Relaxed structures: amorphous SiO2/HfO2 with an oxide layer of 50% Ge and 50% V

Each slab has the added oxide between SiO2 below and HfO2 above. Learned potentials melted, quenched and relaxed it. DFT then relaxed only its middle, for up to 12 steps.

A slab (Ge4Hf24O114Si24V4), relaxed in r2SCAN:
170
Lattice="10.5 0 0 0 10.5 0 0 0 30" pbc="T T F"
O 7.371 4.934 5.526
O 4.651 5.591 5.498
O 2.756 3.813 5.734
O 6.246 7.569 5.712
O 1.428 1.684 5.773
O 9.384 2.866 5.767
O 9.777 0.232 6.037
Si 6.162 5.963 6.015
O 4.251 1.66 6.199
Si 10.389 1.69 6.341
Si 3.29 5.213 6.316
O 2.093 6.323 6.329
O 6.211 10.37 6.338
Si 2.782 2.344 6.422
O 6.855 2.518 6.377
Si 8.045 3.649 6.354
O 8.3 8.687 6.486
O 0.492 8.458 6.676
Si 6.706 8.83 6.658
Si 5.757 1.38 6.813
Si 9.676 9.382 6.921
Si 1.117 7.121 7.367
O 6.214 5.723 7.62
O 8.59 4.231 7.794
O 3.717 4.89 7.846
O 10.267 6.33 7.853
O 10.495 1.789 7.973
O 2.528 2.356 8.04
O 6.161 8.542 8.155
O 5.701 1.542 8.425
O 9.468 9.701 8.492
Si 9.78 4.975 8.619
O 2.06 7.514 8.638
O 0.676 4.146 8.658
Si 5.046 5.304 8.652
Si 1.121 2.605 8.814
O 4.695 6.679 9.42
O 5.418 3.982 9.564
Si 5.506 8.073 9.583
Si 5.774 2.399 9.772
O 4.618 9.383 10.033
Si 9.556 9.486 10.048
O 9.179 5.298 10.068
Si 1.67 8.284 10.089
O 1.378 2.057 10.316
O 7.306 2.277 10.331
O 0.043 8.206 10.324
O 1.942 9.906 10.411
O 8.051 9.373 10.476
O 10.075 0.293 10.822
O 4.83 1.528 10.792
O 6.378 7.676 10.911
Si 1.106 0.672 11.123
O 2.409 7.397 11.227
Si 4.808 10.462 11.25
Si 9.623 4.931 11.583
O 0.743 5.099 11.671
Si 7.193 8.836 11.711
Si 7.941 2.449 11.793
O 9.281 3.34 11.78
O 6.147 10.029 12.06
Ge 1.688 6.354 12.406
O 3.745 10.305 12.458
O 8.124 1.077 12.637
O 6.786 3.277 12.649
O 8.898 5.871 12.64
O 1.152 0.968 12.729
O 8.105 8.493 12.956
O 2.936 5.592 13.342
O 0.699 7.311 13.507
O 4.352 3.359 13.781
Ge 4.204 9.508 13.951
Si 0.756 1.723 14.131
O 1.442 3.204 14.104
Hf 9.18 7.238 14.05
O 5.364 8.156 14.1
O 2.72 8.652 14.123
V 6.051 3.288 14.207
Si 8.259 1.046 14.264
Ge 2.867 4.155 14.318
O 9.641 1.882 14.42
O 6.895 1.85 14.8
O 6.823 4.54 14.98
O 4.678 0.199 15.119
Ge 1.48 8.067 15.14
O 9.73 5.712 15.296
O 7.998 10.319 15.271
O 1.169 0.893 15.442
O 7.533 7.088 15.383
O 10.332 8.688 15.389
Si 5.974 7.565 15.488
O 1.734 6.474 15.861
O 3.166 4.497 16.021
O 5.201 6.198 15.989
O 5.192 2.978 16.176
Hf 6.174 0.159 16.404
Hf 8.287 5.377 16.438
O 5.935 8.718 16.615
V 5.151 4.539 16.74
O 1.951 8.992 16.698
Hf 0.321 10.215 16.803
O 8.952 3.568 17.197
V 2.627 5.916 17.217
O 7.339 1.388 17.669
O 6.651 4.53 17.672
O 3.434 7.257 17.673
O 9.312 10.056 18.058
O 4.835 0.144 18.175
O 4.137 4.801 18.161
O 1.636 0.256 18.34
O 8.93 5.936 18.255
V 7.532 2.897 18.364
O 1.333 5.658 18.39
Hf 3.131 9.402 18.358
Hf 10.194 4.198 18.8
O 0.993 2.842 19.103
O 6.027 2.832 19.37
O 8.672 2.978 19.587
O 7.456 8.176 19.589
O 2.388 8.292 19.739
Hf 8.718 9.694 19.881
Hf 5.103 1.097 20.026
Hf 1.599 1.305 20.126
Hf 4.699 4.39 20.113
Hf 8.281 6.553 20.104
O 3.673 2.655 20.204
Hf 1.268 6.835 20.226
O 10.006 7.915 20.193
O 3.315 0.102 20.421
O 6.846 0.163 20.527
O 6.641 5.319 20.541
O 10.191 5.284 20.527
O 10.398 0.245 20.594
O 3.108 5.46 20.612
O 1.49 1.407 22.242
O 4.985 1.405 22.236
O 8.493 1.409 22.235
O 1.49 6.656 22.239
O 4.988 6.656 22.239
O 8.491 6.659 22.236
O 1.488 4.134 22.432
O 4.986 4.135 22.428
O 8.487 4.137 22.429
O 1.491 9.382 22.43
O 4.987 9.385 22.434
O 8.49 9.389 22.43
Hf 3.238 0.003 22.728
Hf 6.738 0.002 22.721
Hf 10.241 0.005 22.723
Hf 3.237 5.254 22.724
Hf 6.737 5.254 22.722
Hf 10.237 5.253 22.722
Hf 1.488 2.669 23.824
Hf 4.986 2.668 23.817
Hf 8.488 2.667 23.817
Hf 1.488 7.918 23.822
Hf 4.988 7.917 23.823
Hf 8.489 7.92 23.819
O 3.239 1.38 24.197
O 6.739 1.379 24.187
O 10.238 1.379 24.194
O 3.238 3.821 24.25
O 6.735 3.818 24.244
O 10.236 3.82 24.248
O 3.238 6.629 24.194
O 6.74 6.629 24.191
O 10.239 6.63 24.19
O 6.739 9.07 24.247
O 10.239 9.072 24.248
O 3.237 9.07 24.254

A slab (Ge4Hf24O114Si24V4), relaxed in r2SCAN:
170
Lattice="10.5 0 0 0 10.5 0 0 0 30" pbc="T T F"
O 0.847 8.879 5.326
O 0.932 1.259 5.541
O 0.265 6.257 5.652
O 2.784 7.264 5.668
Si 1.23 7.497 6.096
O 1.045 3.868 6.246
Si 0.783 10.255 6.177
O 8.918 4.305 6.315
O 5.348 8.243 6.278
O 4.71 5.647 6.406
Si 4.135 7.156 6.525
Si 10.377 4.962 6.559
Si 1.398 2.364 6.67
O 9.794 10.191 6.773
O 8.168 1.87 6.896
O 2.973 2.084 6.972
O 4.761 0.127 7.062
O 6.418 3.913 7.093
O 2.071 10.156 7.195
Si 7.937 3.423 7.27
Si 5.804 9.42 7.346
O 7.31 9.97 7.278
Si 8.584 0.428 7.52
Si 3.33 0.616 7.601
Si 5.347 4.935 7.721
O 1.03 7.616 7.725
O 0.608 2.029 8.051
O 10.328 5.417 8.122
O 3.703 7.353 8.084
O 4.253 4.157 8.63
O 5.888 6.121 8.743
O 8.192 3.64 8.843
O 5.713 8.797 8.85
Si 0.256 6.779 8.89
O 9.165 0.664 9.042
Si 4.938 7.411 9.14
O 3.46 0.611 9.209
O 9.439 7.683 9.27
Si 10.46 1.511 9.449
O 2.548 2.833 10.211
Si 3.945 3.669 10.163
O 1.165 6.516 10.205
O 1.051 0.653 10.285
Si 8.851 3.799 10.341
Si 2.558 1.204 10.396
O 10.005 2.686 10.438
O 4.408 7.427 10.645
O 9.575 5.201 10.682
Si 8.736 7.94 10.701
O 5.046 2.611 10.797
O 8.158 9.431 10.941
O 7.438 6.977 10.959
O 3.772 4.931 11.16
Si 0.176 6.12 11.451
O 3.347 0.794 11.74
O 7.868 3.656 11.652
Si 4.143 6.353 11.817
O 9.868 7.496 11.823
O 5.969 0.289 11.87
Si 4.841 1.442 11.94
Si 7.275 9.88 12.241
Si 6.952 6.891 12.511
O 0.902 5.338 12.643
O 5.513 6.189 12.657
O 3.023 6.964 12.808
O 6.893 8.457 13.002
O 8.217 0.335 13.117
Si 8.156 4.238 13.16
O 7.97 5.859 13.265
O 4.725 2.174 13.391
O 9.684 3.878 13.675
O 7.068 3.546 14.143
O 2.226 3.531 14.236
V 0.775 4.547 14.251
V 2.709 7.275 14.533
O 0.211 10.386 14.516
Ge 9.041 0.249 14.641
Ge 3.622 2.463 14.688
O 2.757 8.958 14.823
O 1.213 6.177 14.962
O 3.862 6.613 15.373
O 8.636 1.731 15.452
O 8.269 9.478 15.567
O 3.039 1.166 15.662
Ge 6.437 3.716 15.739
O 4.792 3.08 15.905
O 0.178 4.238 15.946
Hf 1.489 10.049 16.012
O 6.262 5.46 16.058
O 5.636 0.189 16.227
O 8.829 6.491 16.182
O 0.898 8.251 16.639
Ge 7.01 9.746 16.72
Hf 9.574 2.706 16.849
O 0.408 1.199 16.892
V 7.325 6.519 16.926
Hf 0.289 6.416 16.991
O 6.538 8.039 16.991
O 7.373 3.336 17.186
Hf 4.292 0.914 17.46
O 2.502 0.031 17.833
O 1.922 5.685 18.114
O 7.516 10.354 18.245
O 10.156 4.822 18.455
O 7.545 5.88 18.508
O 9.765 7.245 18.582
O 9.583 2.174 18.728
O 4.84 2.566 18.684
O 1.821 2.947 18.701
O 4.963 5.765 18.806
O 4.904 10.014 18.843
Hf 0.858 0.967 18.99
Hf 6.197 4.271 19.033
O 10.489 9.726 19.12
V 1.393 4.492 19.221
Si 9.741 8.466 19.695
Hf 6.731 9.861 20.005
Hf 9.231 5.806 20.11
O 2.785 7.911 20.112
O 8.159 8.449 20.103
O 2.605 0.929 20.244
O 7.901 4.181 20.253
O 2.735 4.615 20.428
Hf 3.963 6.393 20.361
Hf 3.654 9.66 20.419
Hf 3.827 2.557 20.475
Hf 8.875 2.347 20.572
O 7.632 0.937 20.7
O 5.263 4.178 20.827
O 0.127 4.487 20.78
O 5.292 8.16 20.815
O 5.058 0.882 20.937
O 0.077 1.275 20.874
O 10.439 7.574 20.859
O 4.056 2.68 22.507
O 9.303 2.678 22.503
O 4.051 6.172 22.509
O 9.301 6.172 22.511
O 4.055 9.671 22.51
O 9.303 9.669 22.509
O 1.329 2.674 22.704
O 6.58 2.673 22.699
O 1.327 6.173 22.712
O 6.578 6.172 22.706
O 1.329 9.671 22.707
O 6.579 9.672 22.704
Hf 0.217 0.923 22.991
Hf 5.467 0.923 22.993
Hf 0.214 4.423 22.996
Hf 5.463 4.422 22.992
Hf 0.214 7.922 22.999
Hf 5.464 7.92 22.993
Hf 2.801 2.673 24.091
Hf 8.051 2.673 24.088
Hf 2.8 6.171 24.096
Hf 8.049 6.171 24.094
Hf 2.8 9.671 24.094
Hf 8.049 9.671 24.092
O 1.654 0.923 24.517
O 4.094 0.925 24.463
O 6.904 0.924 24.517
O 9.343 0.925 24.458
O 1.651 4.421 24.523
O 4.092 4.422 24.465
O 6.901 4.421 24.517
O 9.343 4.421 24.468
O 1.651 7.924 24.527
O 4.091 7.922 24.464
O 6.901 7.923 24.52
O 9.341 7.922 24.469
